Relaxed point defects in LiLaBi2 (P4/nmm)

Each is one defect in a periodic cell, named by the atoms that it adds and removes. Nearby atoms may have rearranged, and its site needn't be the most stable one. Unless it was free, the lattice is the bulk crystal's, which may come from another functional.

One La vacancy (Bi24La11Li12), relaxed in r2SCANh:
47
Lattice="8.9733 -4.4867 0 -4.4867 0 -11.3807 -8.9733 13.46 -22.7615" pbc="T T T"
La -7.78 10.102 -31.192
Bi -3.369 7.928 -28.479
Bi -5.609 10.01 -28.478
Bi -10.093 10.03 -28.438
La -5.603 7.861 -25.731
La -10.087 12.353 -25.716
Bi -7.854 10.096 -24.568
Bi -3.37 10.09 -24.554
Bi -3.362 5.604 -24.544
Li -5.623 5.634 -22.773
Li -1.103 5.598 -22.771
Li -7.847 7.856 -22.767
Li -3.374 7.862 -22.765
Li -5.618 10.088 -22.766
Li -7.843 12.382 -22.717
Bi -1.116 3.37 -20.964
Bi -1.117 7.837 -20.976
Bi -5.612 7.866 -20.959
La 1.111 1.101 -19.807
La -3.371 5.616 -19.81
La 1.132 5.652 -19.799
Bi -3.373 3.433 -17.068
Bi 1.126 3.443 -17.066
Bi -3.362 7.93 -17.058
Bi -1.118 1.051 -17.046
Bi -5.615 5.533 -17.038
Bi -1.125 5.53 -17.049
La -5.616 3.341 -14.346
La -1.143 3.351 -14.307
La -5.602 7.841 -14.323
Bi -3.36 1.112 -13.218
Bi 1.126 1.114 -13.165
Bi -3.364 5.603 -13.189
Li 1.116 -1.128 -11.397
Li 3.382 1.132 -11.389
Li 1.128 3.357 -11.383
Li 3.431 -3.369 -11.329
Li -1.186 1.124 -11.326
Li -3.378 3.318 -11.337
Bi -1.098 -1.138 -9.573
Bi 3.341 -1.097 -9.58
Bi -1.127 3.396 -9.608
La 1.053 1.131 -8.432
Bi 5.609 -1.046 -5.774
Bi 1.125 -1.041 -5.681
Bi -1.127 1.03 -5.715
La 3.379 -1.142 -2.968
